Relaxed structures from a DFT study of a Ge vacancy near the interface of pseudomorphic Si0.75Ge0.25 on Si(001)

They can include metastable forms and reference structures, such as a clean host or a free molecule. Learned potentials proposed many of the starting structures, and made any amorphous part.

A periodic cell (Ge59Si420), relaxed in HSE06:
479
Lattice="12.174 12.174 0 -12.174 12.174 0 0 0 32.9198" pbc="T T T"
Si -0.612 1.856 0.691
Ge -1.832 5.474 0.712
Si 1.831 6.684 0.704
Si -6.705 7.924 0.705
Si 5.469 7.93 0.705
Ge -3.055 9.135 0.71
Ge 9.121 9.138 0.714
Ge 0.631 10.309 0.688
Si -7.904 11.564 0.714
Si 4.271 11.567 0.715
Si -4.259 12.773 0.685
Si 7.915 12.777 0.686
Si -0.608 14.029 0.691
Si -9.137 15.206 0.709
Si 3.037 15.203 0.711
Si -5.495 16.464 0.687
Si 6.678 16.461 0.688
Ge -1.829 17.649 0.713
Si 1.829 18.856 0.708
Ge 0.629 22.481 0.689
Ge 0.01 0.025 2.087
Si -1.208 3.633 2.106
Si 2.404 4.851 2.057
Si -6.068 6.108 2.054
Si 6.106 6.114 2.052
Si -2.424 7.309 2.117
Si 1.234 8.479 2.104
Si -7.317 9.736 2.086
Si 4.857 9.742 2.088
Si -3.703 10.979 2.085
Si 8.471 10.984 2.088
Ge 0.017 12.2 2.087
Si -8.515 13.389 2.078
Si 3.661 13.389 2.083
Ge -4.863 14.62 2.08
Ge 7.309 14.619 2.086
Si -1.201 15.808 2.106
Si 2.404 17.02 2.059
Si -2.42 19.486 2.119
Si 1.23 20.651 2.107
Ge 4.246 5.503 3.435
Si -4.261 6.706 3.437
Ge 4.247 17.664 3.438
Si -4.262 18.89 3.434
Si -3.011 3.029 3.483
Si 0.6 4.278 3.457
Si -0.591 7.894 3.468
Si -9.135 9.133 3.464
Si 3.038 9.142 3.467
Si -5.503 10.349 3.458
Si 6.67 10.361 3.462
Ge -1.866 11.568 3.495
Ge 10.304 11.57 3.504
Si -10.311 12.784 3.465
Si 1.867 12.786 3.473
Si -6.705 13.971 3.458
Si 5.469 13.971 3.468
Si -3.007 15.206 3.475
Si 0.604 16.451 3.466
Si -0.592 20.068 3.479
Si 3.607 7.326 4.84
Si -4.876 8.511 4.787
Si 7.299 8.526 4.784
Si -1.193 9.706 4.823
Si -9.71 10.971 4.819
Si 2.466 10.978 4.834
Si -6.084 12.174 4.832
Si 6.087 12.179 4.849
Ge -3.636 17.059 4.85
Si 3.606 19.486 4.838
Si -1.201 21.881 4.834
Ge 1.205 2.436 4.866
Ge -3.639 4.878 4.864
Si -0.001 6.081 4.852
Si -2.45 13.42 4.891
Si 9.716 13.419 4.904
Ge 1.213 14.611 4.878
Ge -7.306 15.804 4.871
Ge 4.87 15.799 4.887
Si 0.007 18.255 4.863
Si 1.81 6.694 6.218
Ge -6.696 7.868 6.196
Ge 5.482 7.9 6.195
Ge -3.026 9.066 6.195
Ge 0.615 10.373 6.233
Si -7.914 11.613 6.189
Si 4.259 11.623 6.214
Si -4.284 12.812 6.213
Si 7.885 12.814 6.238
Si 1.824 18.86 6.236
Ge -3.04 21.252 6.212
Ge 0.621 22.539 6.228
Si -0.642 1.828 6.277
Si 3.026 3.055 6.277
Si -1.784 5.462 6.263
Si -0.64 14 6.276
Si 3.031 15.228 6.302
Si -5.464 16.433 6.253
Si 6.71 16.423 6.278
Si -1.789 17.644 6.257
Si -0.003 0.028 7.643
Si 2.416 4.89 7.606
Si -2.446 7.243 7.632
Si 1.202 8.502 7.594
Ge -7.299 9.772 7.578
Ge 4.882 9.79 7.61
Ge -3.62 10.966 7.593
Ge 8.539 10.972 7.63
Si -8.518 13.401 7.6
Si 3.653 13.403 7.639
Si -4.869 14.615 7.601
Si 7.306 14.612 7.64
Si -1.213 15.828 7.638
Si 2.43 17.058 7.641
Si -6.087 18.243 7.605
Si 6.079 18.224 7.636
Si -2.452 19.421 7.634
Si 1.211 20.675 7.599
Si -1.207 3.65 7.655
Si -0.01 12.206 7.659
Si 4.253 5.479 8.94
Si 0.629 4.27 9.015
Si -4.268 6.644 8.985
Ge -0.62 7.916 9.03
Ge 3.002 9.147 9.01
Si -5.452 10.321 8.952
Si 6.711 10.347 9.023
Si -1.813 11.575 9.039
Si 10.382 11.576 9.036
Si -10.337 12.811 8.976
Si 1.824 12.808 9.007
Si -6.697 14.03 8.951
Si 5.477 14.03 9.003
Si -3.05 15.203 8.982
Si 9.135 15.204 9.014
Si 0.609 16.442 9.012
Si 4.262 17.628 9.01
Si -4.277 18.815 8.984
Ge -0.619 20.091 9.023
Ge 3.014 21.329 9.014
Ge -6.046 12.163 10.295
Si -7.317 15.859 10.302
Si 1.284 2.447 10.361
Si -3.688 4.843 10.368
Si 0.039 6.072 10.41
Ge 3.663 7.267 10.411
Ge -4.861 8.504 10.38
Ge 7.318 8.489 10.402
Si -1.235 9.769 10.437
Si -9.788 11.015 10.374
Si 2.372 10.988 10.387
Ge 6.125 12.199 10.398
Si -2.473 13.396 10.37
Si 9.753 13.387 10.385
Si 1.233 14.629 10.376
Si 4.858 15.824 10.402
Si -3.699 16.995 10.35
Si 0.015 18.242 10.403
Ge 3.657 19.456 10.434
Si -1.207 21.948 10.432
Ge -7.914 11.621 11.734
Si -9.065 15.228 11.729
Si -5.525 16.396 11.717
Ge -1.881 17.666 11.744
Ge -0.549 1.806 11.755
Ge -1.857 5.52 11.752
Si 1.836 6.649 11.818
Si 5.499 7.837 11.82
Si -6.675 7.908 11.82
Si -3.066 9.187 11.805
Si 9.149 9.163 11.794
Si 0.608 10.333 11.787
Ge 4.223 11.565 11.778
Si -4.288 12.811 11.761
Si 7.969 12.811 11.803
Ge -0.617 13.961 11.756
Si 3.028 15.224 11.773
Si 6.682 16.446 11.769
Si 1.797 18.847 11.808
Si 0.635 22.538 11.783
Si 1.256 8.506 13.134
Si -8.088 13.575 13.103
Si -5.313 14.481 13.075
Si 7.326 14.641 13.135
Si 1.247 20.71 13.135
Ge -1.203 3.668 13.187
Si 2.497 4.819 13.16
Si -2.496 7.358 13.152
Ge 4.907 9.695 13.195
Ge -7.287 9.778 13.197
Si -3.696 11.02 13.165
Si 8.596 10.994 13.166
Si -0.006 12.125 13.173
Si -11.99 12.197 13.179
Si 3.604 13.406 13.157
Ge -1.397 15.77 13.191
Si 2.381 17.018 13.162
Si -6.083 18.169 13.168
Si 6.068 18.255 13.171
Si -2.484 19.503 13.151
Si -3.084 3.115 14.544
Si 0.679 4.246 14.527
Si -4.317 6.8 14.54
Ge -0.621 7.947 14.515
Si -1.851 11.566 14.521
Si 10.458 11.605 14.512
Si 1.828 12.705 14.523
Si -10.048 12.847 14.479
Ge 5.476 14.004 14.529
Si -3.384 15.146 14.502
Si 0.543 16.382 14.516
Si 4.221 17.65 14.528
Si -4.279 18.847 14.529
Ge -0.62 20.121 14.512
Si 4.361 5.193 14.57
Si 3.065 9.006 14.564
Si 6.775 10.36 14.553
Si -5.541 10.643 14.597
Si 3.028 21.307 14.557
Ge 1.296 2.407 15.915
Si -3.682 4.952 15.904
Ge 0.03 6.065 15.925
Si 3.717 7.13 15.898
Si 7.322 8.508 15.899
Si -4.921 8.687 15.896
Si -1.241 9.78 15.92
Si 2.449 10.877 15.897
Si -9.696 10.99 15.896
Si 6.094 12.147 15.92
Ge -2.525 13.401 15.907
Ge 9.734 13.421 15.905
Ge 1.211 14.564 15.914
Si 4.861 15.86 15.919
Si -3.712 17.013 15.901
Ge 0 18.229 15.925
Si 3.649 19.482 15.903
Si -1.211 21.965 15.92
Si -6.24 12.598 15.987
Si -7.155 15.4 15.977
Si -0.584 1.828 17.298
Si -1.849 5.476 17.287
Si 1.884 6.675 17.303
Si 5.492 7.884 17.258
Si -6.701 7.951 17.26
Si -3.066 9.156 17.274
Si 0.605 10.347 17.269
Si 4.257 11.538 17.263
Si -7.92 11.611 17.312
Si -4.333 12.806 17.349
Si 7.891 12.772 17.295
Si -0.653 14.001 17.298
Si -9.061 15.183 17.342
Si 3.063 15.223 17.29
Si -5.482 16.387 17.315
Si 6.691 16.464 17.271
Si -1.875 17.61 17.274
Si 1.855 18.873 17.297
Si -3.036 21.306 17.266
Si 0.63 22.56 17.257
Si -1.214 3.655 18.643
Si -6.086 6.117 18.629
Si -2.444 7.318 18.63
Si 1.23 8.518 18.629
Si 4.866 9.713 18.624
Si -7.299 9.759 18.643
Si 8.513 10.944 18.643
Si -0.015 12.17 18.635
Si 3.657 13.378 18.627
Si 7.3 14.622 18.629
Si -6.097 18.243 18.643
Si -2.441 19.466 18.621
Si 1.226 20.718 18.622
Si 0 0.001 18.656
Si 2.469 4.856 18.666
Si -3.684 10.956 18.66
Si -8.55 13.373 18.728
Si -4.841 14.625 18.728
Si -1.229 15.824 18.663
Si 2.444 17.044 18.653
Si 0.616 4.257 20.003
Si 4.271 5.481 20.032
Si -4.262 6.705 20
Si -0.606 7.913 19.986
Si -9.133 9.148 20
Si 3.043 9.131 20
Si -5.488 10.342 20.028
Si 6.686 10.332 19.996
Si -1.838 11.566 20.003
Si 10.34 11.557 20.002
Si 1.82 12.787 19.988
Si -6.696 13.999 20.045
Si 5.478 13.999 19.993
Si 9.13 15.212 19.997
Si 0.61 16.44 20.004
Si 4.27 17.665 20.002
Si -4.26 18.86 19.996
Si -0.607 20.086 19.978
Si -10.378 12.776 20.057
Si -3.02 15.222 20.065
Si 1.201 2.442 21.389
Si -3.652 4.87 21.354
Si 0.002 6.089 21.356
Si 3.649 7.311 21.374
Si -4.871 8.516 21.378
Si 7.299 8.511 21.36
Si -1.22 9.736 21.356
Si -9.747 10.948 21.39
Si 2.432 10.962 21.355
Si -6.086 12.17 21.391
Si 6.085 12.169 21.352
Si -2.424 13.38 21.391
Si 9.733 13.387 21.361
Si 1.219 14.61 21.359
Si -7.304 15.828 21.394
Si 4.874 15.829 21.355
Si -3.647 17.057 21.388
Si 0.003 18.27 21.358
Si 3.652 19.49 21.36
Si -1.222 21.902 21.356
Si -0.625 1.827 22.736
Si 3.035 3.048 22.74
Si -1.826 5.477 22.717
Si 1.821 6.699 22.727
Si -6.7 7.912 22.731
Si 5.477 7.914 22.73
Si -3.04 9.128 22.728
Si 0.607 10.35 22.718
Si -7.918 11.563 22.742
Si 4.258 11.569 22.717
Si -4.256 12.776 22.744
Si 7.908 12.776 22.72
Si -0.597 13.998 22.736
Si 3.045 15.222 22.717
Si -5.474 16.438 22.743
Si 6.699 16.433 22.719
Si -1.817 17.665 22.733
Si 1.827 18.876 22.722
Si -3.047 21.298 22.721
Si 0.596 22.51 22.734
Si -1.227 3.656 24.09
Si 2.428 4.876 24.093
Si 6.085 6.091 24.096
Si -2.433 7.3 24.084
Si 1.213 8.526 24.084
Si -7.305 9.736 24.095
Si 4.868 9.744 24.082
Si -3.647 10.95 24.097
Si 8.52 10.953 24.082
Si 0.006 12.171 24.091
Si 12.166 12.171 24.088
Si -8.527 13.393 24.095
Si 3.652 13.395 24.079
Si -4.866 14.607 24.096
Si 7.303 14.605 24.08
Si -1.213 15.829 24.087
Si 2.434 17.046 24.079
Si 6.086 18.256 24.084
Si -2.433 19.483 24.093
Si 1.213 20.692 24.094
Si -4.261 6.692 25.444
Si -0.61 7.913 25.447
Si 3.042 9.134 25.442
Si 6.694 10.348 25.445
Si 10.342 11.564 25.45
Si -10.355 12.783 25.45
Si 1.831 12.784 25.447
Si 5.477 13.999 25.441
Si 9.123 15.216 25.448
Si 0.612 16.438 25.447
Si 4.259 17.65 25.443
Si 3.041 21.305 25.45
Si 0.602 4.264 25.45
Si 4.257 5.481 25.451
Si -5.478 10.344 25.453
Si -1.821 11.565 25.453
Si -6.697 13.999 25.45
Si -3.039 15.217 25.451
Si -4.259 18.87 25.451
Si -0.611 20.087 25.457
Si 1.213 2.438 26.809
Si -3.659 4.866 26.808
Si -0.004 6.089 26.811
Si 3.65 7.309 26.804
Si -4.868 8.517 26.808
Si 7.305 8.523 26.807
Si -1.216 9.738 26.811
Si -9.741 10.959 26.808
Si 2.438 10.959 26.806
Si -6.089 12.172 26.809
Si 6.085 12.174 26.804
Si -2.432 13.392 26.813
Si 9.736 13.392 26.81
Si 1.219 14.612 26.807
Si -7.306 15.826 26.808
Si 4.868 15.824 26.802
Si -3.654 17.041 26.81
Si -0.002 18.26 26.813
Si 3.65 19.476 26.804
Si -1.219 21.916 26.813
Si -0.61 1.83 28.171
Si 3.043 3.045 28.168
Si -1.832 5.475 28.167
Si 1.826 6.7 28.167
Si -6.697 7.908 28.162
Si 5.478 7.912 28.162
Si -3.044 9.131 28.17
Si 9.129 9.134 28.171
Si 0.613 10.349 28.166
Si -7.917 11.567 28.17
Si 4.261 11.567 28.169
Si -4.264 12.783 28.169
Si 7.907 12.783 28.167
Si -0.605 14.004 28.172
Si 3.046 15.219 28.167
Si -5.482 16.432 28.17
Si 6.688 16.432 28.168
Si -1.829 17.647 28.171
Si 1.827 18.871 28.168
Si 0.61 22.525 28.169
Si 0.004 0.004 29.528
Si -1.22 3.654 29.536
Si 2.436 4.874 29.526
Si 6.079 6.085 29.525
Si -2.442 7.3 29.524
Si 1.222 8.526 29.528
Si -7.303 9.734 29.52
Si 4.874 9.736 29.521
Si -3.654 10.959 29.53
Si 8.52 10.961 29.531
Si 0.006 12.175 29.526
Si -8.523 13.395 29.532
Si 3.653 13.395 29.53
Si -4.876 14.605 29.532
Si 7.296 14.606 29.53
Si -1.218 15.826 29.538
Si 2.437 17.046 29.526
Si 6.076 18.256 29.526
Si -2.441 19.475 29.524
Si 1.221 20.699 29.528
Si 0.615 4.265 30.889
Si 4.256 5.48 30.896
Si -4.274 6.696 30.881
Si -0.611 7.908 30.875
Si -9.12 9.125 30.888
Si 3.055 9.126 30.887
Si -5.485 10.349 30.885
Si 6.691 10.351 30.887
Si -1.822 11.574 30.883
Si 10.35 11.575 30.884
Si -10.347 12.784 30.893
Si 1.829 12.783 30.891
Si -6.701 14.001 30.901
Si 5.473 14.001 30.901
Si -3.05 15.213 30.892
Si 9.122 15.214 30.889
Si 0.617 16.438 30.89
Si 4.254 17.653 30.898
Si -4.272 18.871 30.882
Si -0.611 20.082 30.875
Si -3.682 4.866 32.235
Si 0.019 6.098 32.242
Si -4.902 8.515 32.238
Si 7.274 8.517 32.24
Si -1.221 9.735 32.216
Si -9.699 10.96 32.238
Si 2.477 10.961 32.237
Si -3.68 17.041 32.236
Si 0.02 18.271 32.242
Si -1.222 21.91 32.216
Si 1.219 2.439 32.253
Si 3.651 7.305 32.264
Si -6.088 12.171 32.256
Si 6.086 12.172 32.258
Si -2.43 13.392 32.258
Si 9.741 13.395 32.257
Si 1.221 14.61 32.252
Si -7.318 15.828 32.262
Si 4.855 15.827 32.263
Si 3.649 19.477 32.266

A periodic cell (Ge59Si420, charge -1, net moment 1 μB), relaxed in HSE06:
479
Lattice="12.174 12.174 0 -12.174 12.174 0 0 0 32.9198" pbc="T T T"
Si -0.607 1.856 0.694
Ge -1.828 5.475 0.716
Si 1.833 6.684 0.709
Si -6.7 7.926 0.711
Si 5.473 7.929 0.707
Ge -3.052 9.137 0.715
Ge 9.125 9.14 0.718
Ge 0.633 10.31 0.692
Si -7.901 11.567 0.717
Si 4.274 11.567 0.717
Si -4.256 12.777 0.689
Si 7.92 12.776 0.69
Si -0.605 14.035 0.698
Si -9.134 15.207 0.712
Si 3.041 15.207 0.713
Si -5.491 16.465 0.691
Si 6.684 16.463 0.693
Ge -1.825 17.654 0.72
Si 1.833 18.86 0.712
Ge 0.633 22.484 0.693
Ge 0.019 0.029 2.093
Si -1.198 3.634 2.111
Si 2.411 4.852 2.063
Si -6.059 6.111 2.062
Si 6.113 6.115 2.057
Si -2.418 7.311 2.123
Si 1.237 8.48 2.11
Si -7.313 9.741 2.09
Si 4.864 9.742 2.091
Si -3.699 10.983 2.09
Si 8.481 10.986 2.095
Ge 0.02 12.204 2.091
Si -8.509 13.392 2.084
Si 3.667 13.392 2.084
Ge -4.857 14.623 2.087
Ge 7.32 14.621 2.091
Si -1.194 15.816 2.116
Si 2.412 17.026 2.065
Si -2.413 19.491 2.128
Si 1.238 20.656 2.114
Ge 4.255 5.501 3.442
Si -4.252 6.708 3.449
Ge 4.254 17.672 3.446
Si -4.255 18.892 3.441
Si -2.998 3.03 3.491
Si 0.61 4.278 3.466
Si -0.587 7.895 3.479
Si -9.128 9.141 3.474
Si 3.046 9.14 3.47
Si -5.5 10.356 3.465
Si 6.678 10.361 3.466
Ge -1.863 11.574 3.501
Ge 10.316 11.575 3.513
Si -10.302 12.788 3.475
Si 1.873 12.79 3.473
Si -6.698 13.974 3.467
Si 5.477 13.974 3.469
Si -3.001 15.211 3.484
Si 0.613 16.463 3.476
Si -0.582 20.078 3.49
Si 3.619 7.325 4.846
Si -4.874 8.519 4.793
Si 7.309 8.527 4.794
Si -1.192 9.711 4.83
Si -9.697 10.981 4.834
Si 2.477 10.981 4.829
Si -6.079 12.18 4.844
Si 6.1 12.184 4.849
Si 3.615 19.497 4.848
Si -1.182 21.892 4.849
Ge 1.22 2.44 4.88
Ge -3.62 4.878 4.875
Si 0.012 6.081 4.862
Si -2.447 13.425 4.901
Si 9.737 13.425 4.917
Ge 1.22 14.615 4.879
Ge -7.295 15.806 4.884
Ge 4.881 15.803 4.889
Ge -3.628 17.064 4.862
Si 0.022 18.271 4.88
Si 1.828 6.688 6.229
Ge -6.69 7.884 6.21
Ge 5.491 7.897 6.206
Ge -3.031 9.08 6.204
Ge 0.628 10.375 6.226
Si -7.904 11.624 6.211
Si 4.27 11.627 6.209
Si -4.28 12.821 6.228
Si 7.899 12.82 6.239
Ge -3.026 21.26 6.217
Si -0.618 1.83 6.3
Si 3.041 3.055 6.296
Si -1.762 5.457 6.281
Si -0.633 14.007 6.28
Si 3.039 15.233 6.299
Si -5.454 16.435 6.27
Si 6.722 16.427 6.279
Si -1.777 17.652 6.266
Si 1.838 18.886 6.259
Ge 0.639 22.556 6.252
Si 2.438 4.887 7.629
Si -2.445 7.249 7.625
Si 1.215 8.504 7.586
Ge -7.289 9.786 7.604
Ge 4.894 9.797 7.607
Ge -3.627 10.977 7.615
Ge 8.559 10.984 7.632
Si -8.5 13.409 7.634
Si 3.666 13.408 7.634
Si -4.863 14.62 7.625
Si 7.324 14.618 7.641
Si -1.208 15.833 7.647
Si 2.437 17.063 7.637
Si -6.078 18.242 7.625
Si 6.087 18.228 7.635
Si -2.435 19.433 7.641
Si 1.242 20.708 7.639
Si 0.034 0.043 7.684
Si -1.17 3.648 7.687
Si 0.006 12.207 7.65
Si -3.022 3.031 9.021
Si 4.27 5.468 8.975
Si -4.263 6.648 8.983
Ge -0.614 7.919 9.007
Ge 3.012 9.154 9.005
Si -5.46 10.349 8.994
Si 6.725 10.36 9.016
Si -1.794 11.578 9.027
Si 10.4 11.585 9.047
Si -10.299 12.822 9.039
Si 1.837 12.814 9
Si -6.682 14.037 8.992
Si 5.489 14.037 8.997
Si -3.04 15.209 8.999
Si 0.619 16.45 9.012
Si 4.267 17.629 9.002
Si -4.259 18.825 8.988
Ge -0.602 20.107 9.034
Si 0.675 4.252 9.064
Ge -9.134 9.21 9.078
Si -3.682 4.846 10.366
Si 0.034 6.083 10.392
Ge 3.667 7.279 10.411
Ge -4.858 8.504 10.381
Ge 7.333 8.508 10.393
Si -1.219 9.765 10.417
Si 2.382 10.996 10.381
Ge -6.053 12.184 10.368
Ge 6.139 12.209 10.394
Si -2.441 13.388 10.366
Si 9.776 13.395 10.398
Si 1.25 14.636 10.37
Si 4.867 15.828 10.395
Si -7.295 15.857 10.362
Si -3.691 17.011 10.363
Si 0.027 18.251 10.406
Ge 3.665 19.453 10.426
Si -1.179 21.963 10.447
Si 1.366 2.451 10.46
Si -9.697 11.082 10.495
Ge -1.847 5.511 11.745
Ge -0.596 13.974 11.748
Ge -1.865 17.674 11.745
Ge -0.523 1.8 11.778
Si 1.809 6.692 11.792
Si -6.676 7.897 11.811
Si 5.511 7.86 11.806
Si -3.039 9.167 11.785
Si 9.163 9.173 11.794
Si 0.609 10.351 11.774
Ge 4.233 11.579 11.77
Si -4.234 12.818 11.766
Si 7.982 12.812 11.803
Si 3.04 15.234 11.767
Si -5.488 16.393 11.752
Si 6.687 16.441 11.763
Si 1.808 18.855 11.808
Si 0.663 22.56 11.805
Si -8.976 15.236 11.883
Ge -7.864 11.81 11.954
Si 2.453 4.897 13.147
Si -2.484 7.341 13.144
Si 1.244 8.536 13.127
Si -3.658 10.987 13.139
Si -5.243 14.463 13.102
Si 7.327 14.636 13.133
Si -2.485 19.508 13.148
Si 1.251 20.712 13.139
Ge -1.203 3.664 13.189
Ge 4.904 9.711 13.188
Ge -7.294 9.76 13.178
Si 8.598 10.994 13.171
Si -0.001 12.137 13.165
Si -11.978 12.201 13.219
Si 3.607 13.416 13.152
Ge -1.367 15.779 13.188
Si 2.393 17.025 13.159
Si -6.097 18.2 13.156
Si 6.073 18.244 13.166
Si -7.897 13.814 13.549
Si -3.077 3.079 14.543
Si 0.666 4.256 14.532
Si 4.256 5.428 14.545
Si -4.283 6.707 14.531
Ge -0.621 7.947 14.512
Si -1.839 11.555 14.513
Si 10.458 11.592 14.52
Si 1.821 12.74 14.518
Si -10.052 12.873 14.528
Ge 5.476 14.004 14.527
Si -3.34 15.151 14.477
Si 0.555 16.399 14.509
Si 4.228 17.647 14.528
Si -4.289 18.855 14.518
Ge -0.622 20.122 14.51
Si 3.033 9.094 14.554
Si -5.449 10.38 14.552
Si 6.771 10.364 14.551
Si 3.032 21.303 14.561
Si -7.443 15.571 15.685
Ge 1.226 2.408 15.938
Si -3.669 4.893 15.91
Ge 0.018 6.071 15.928
Si 3.661 7.269 15.902
Si -4.872 8.534 15.905
Si 7.31 8.509 15.895
Si -1.241 9.773 15.92
Si 2.427 10.931 15.897
Si -9.728 10.978 15.898
Si 6.083 12.145 15.92
Si -6.125 12.157 15.924
Ge -2.513 13.395 15.886
Ge 9.717 13.393 15.912
Ge 1.204 14.584 15.912
Si 4.858 15.856 15.92
Si -3.745 17.001 15.87
Ge -0.02 18.228 15.921
Si 3.639 19.472 15.903
Si -1.22 21.953 15.925
Si -5.619 16.317 17.126
Si -0.629 1.824 17.317
Si 3.062 3.071 17.298
Si -1.853 5.465 17.294
Si 1.861 6.702 17.308
Si -6.705 7.919 17.261
Si 5.477 7.899 17.255
Si -3.054 9.125 17.277
Si 9.126 9.124 17.264
Si 0.596 10.355 17.27
Si 4.247 11.542 17.264
Si -7.928 11.556 17.286
Si -4.329 12.753 17.295
Si 7.874 12.762 17.3
Si -0.658 13.998 17.29
Si 3.058 15.222 17.291
Si 6.687 16.448 17.275
Si -1.911 17.602 17.257
Si 1.839 18.864 17.295
Si 0.616 22.542 17.266
Si -6.097 6.097 18.637
Si -2.443 7.302 18.642
Si 1.213 8.531 18.638
Si -7.315 9.729 18.645
Si 4.861 9.719 18.629
Si -3.68 10.936 18.647
Si 8.505 10.937 18.643
Si -0.026 12.172 18.636
Si -8.535 13.395 18.638
Si 3.649 13.377 18.631
Si -4.916 14.607 18.608
Si 7.288 14.611 18.637
Si -1.253 15.819 18.645
Si -6.131 18.181 18.553
Si -2.462 19.453 18.613
Si 1.209 20.702 18.628
Si -1.235 3.651 18.66
Si 2.433 4.871 18.666
Si 12.164 12.168 18.652
Si 2.43 17.038 18.652
Si -4.306 18.826 19.944
Si 0.597 4.263 20.009
Si 4.259 5.477 20.003
Si -4.271 6.697 20.003
Si -0.613 7.91 19.999
Si 3.036 9.131 20.001
Si -5.496 10.333 20.013
Si 6.679 10.33 19.999
Si -1.847 11.554 19.999
Si 10.334 11.551 20.001
Si -10.355 12.782 20.004
Si 1.811 12.783 19.988
Si -6.712 13.992 20.002
Si 5.468 13.992 20
Si -3.087 15.206 19.985
Si 9.112 15.21 20.008
Si 0.587 16.432 19.994
Si 4.256 17.651 20.006
Si -0.627 20.071 19.975
Si 3.029 21.298 20.004
Si 7.28 8.484 21.332
Si -3.674 17.036 21.346
Si 1.206 2.432 21.364
Si -3.666 4.867 21.363
Si -0.009 6.087 21.367
Si 3.646 7.303 21.36
Si -4.881 8.514 21.373
Si -1.229 9.733 21.361
Si -9.751 10.953 21.363
Si 2.425 10.96 21.356
Si -6.099 12.169 21.364
Si 6.079 12.164 21.358
Si -2.46 13.385 21.351
Si 9.726 13.38 21.362
Si 1.202 14.606 21.353
Si -7.314 15.821 21.362
Si 4.861 15.82 21.362
Si -0.013 18.259 21.353
Si 3.641 19.475 21.366
Si -1.233 21.893 21.35
Si -0.621 1.82 22.721
Si 3.033 3.043 22.723
Si -1.837 5.476 22.724
Si 1.82 6.694 22.723
Si -6.708 7.907 22.729
Si 5.468 7.907 22.721
Si -3.052 9.125 22.728
Si 0.599 10.346 22.719
Si -7.925 11.561 22.724
Si 4.25 11.565 22.719
Si -4.273 12.774 22.725
Si 7.902 12.771 22.722
Si -0.628 13.996 22.71
Si 3.029 15.216 22.717
Si -5.489 16.429 22.722
Si 6.685 16.429 22.726
Si -1.843 17.646 22.708
Si 1.812 18.865 22.721
Si -3.065 21.279 22.701
Si 0.593 22.511 22.715
Si -1.227 3.648 24.083
Si 2.426 4.868 24.084
Si 6.078 6.081 24.083
Si -2.443 7.299 24.088
Si 1.211 8.521 24.082
Si -7.313 9.737 24.086
Si 4.863 9.737 24.078
Si 8.511 10.938 24.072
Si -3.659 10.952 24.088
Si -0.012 12.174 24.078
Si 12.162 12.166 24.079
Si -8.532 13.389 24.083
Si 3.642 13.391 24.079
Si -4.877 14.603 24.082
Si 7.297 14.6 24.082
Si -1.23 15.823 24.074
Si 2.423 17.04 24.081
Si 6.077 18.255 24.087
Si -2.446 19.468 24.076
Si 1.206 20.692 24.082
Si 0.6 4.259 25.444
Si 4.253 5.475 25.444
Si -4.268 6.69 25.447
Si -0.615 7.911 25.446
Si 3.038 9.13 25.441
Si -5.486 10.343 25.447
Si 6.687 10.342 25.442
Si -1.832 11.564 25.447
Si 10.336 11.555 25.438
Si -10.359 12.779 25.441
Si 1.815 12.784 25.44
Si -6.704 13.996 25.443
Si 5.469 13.996 25.442
Si -3.051 15.212 25.442
Si 9.122 15.211 25.444
Si 0.596 16.432 25.44
Si 4.25 17.647 25.444
Si -4.268 18.863 25.443
Si -0.621 20.081 25.441
Si 3.034 21.303 25.443
Si 1.211 2.434 26.804
Si -3.66 4.862 26.807
Si -0.006 6.085 26.808
Si 3.647 7.304 26.801
Si -4.873 8.518 26.807
Si 7.301 8.517 26.802
Si -1.221 9.738 26.807
Si -9.745 10.957 26.803
Si 2.43 10.959 26.801
Si -6.094 12.172 26.806
Si 6.08 12.17 26.802
Si -2.439 13.391 26.809
Si 9.733 13.384 26.804
Si 1.211 14.61 26.804
Si -7.31 15.822 26.804
Si 4.863 15.822 26.803
Si -3.659 17.037 26.805
Si -0.008 18.258 26.805
Si 3.645 19.477 26.801
Si -1.223 21.909 26.804
Si -0.613 1.825 28.166
Si 3.04 3.043 28.165
Si -1.833 5.472 28.167
Si 1.824 6.697 28.165
Si -6.701 7.908 28.162
Si 5.475 7.908 28.161
Si -3.047 9.131 28.169
Si 9.125 9.13 28.167
Si 0.608 10.348 28.165
Si -7.92 11.565 28.168
Si 4.255 11.566 28.166
Si -4.268 12.782 28.168
Si 7.904 12.78 28.165
Si -0.611 14.002 28.171
Si 3.04 15.217 28.166
Si -5.486 16.429 28.168
Si 6.687 16.429 28.168
Si -1.834 17.646 28.166
Si 1.821 18.87 28.164
Si 0.606 22.52 28.163
Si -1.22 3.651 29.534
Si 2.436 4.872 29.525
Si 6.078 6.083 29.526
Si -2.442 7.3 29.523
Si 1.221 8.525 29.526
Si -7.304 9.735 29.52
Si 4.872 9.735 29.519
Si -3.654 10.96 29.531
Si 8.519 10.959 29.529
Si -12.171 12.174 29.524
Si 0.004 12.175 29.526
Si -8.523 13.395 29.531
Si 3.651 13.394 29.531
Si -4.876 14.605 29.532
Si 7.297 14.604 29.531
Si -1.219 15.827 29.537
Si 2.435 17.047 29.526
Si 6.076 18.257 29.526
Si -2.442 19.474 29.523
Si 1.22 20.698 29.526
Si 0.615 4.264 30.889
Si 4.256 5.48 30.897
Si -4.273 6.696 30.882
Si -0.611 7.908 30.876
Si -9.12 9.125 30.889
Si 3.055 9.125 30.887
Si -5.484 10.35 30.887
Si 6.691 10.35 30.887
Si -1.822 11.575 30.886
Si 10.351 11.574 30.883
Si -10.347 12.783 30.892
Si 1.828 12.784 30.893
Si -6.701 14.002 30.901
Si 5.474 14.001 30.902
Si -3.05 15.215 30.893
Si 9.123 15.213 30.891
Si 0.616 16.439 30.891
Si 4.255 17.654 30.898
Si -4.272 18.871 30.883
Si -0.611 20.082 30.876
Si -3.678 4.867 32.237
Si 0.022 6.098 32.244
Si -4.899 8.516 32.241
Si 7.278 8.518 32.242
Si -1.219 9.736 32.219
Si -9.697 10.962 32.239
Si 2.478 10.961 32.239
Si -3.676 17.043 32.239
Si 0.023 18.274 32.246
Si -1.218 21.911 32.219
Si 1.222 2.438 32.254
Si 3.653 7.305 32.266
Si -6.086 12.173 32.259
Si 6.09 12.172 32.26
Si -2.427 13.396 32.262
Si 9.746 13.394 32.258
Si 1.223 14.613 32.255
Si -7.315 15.829 32.264
Si 4.859 15.829 32.266
Si 3.653 19.479 32.269
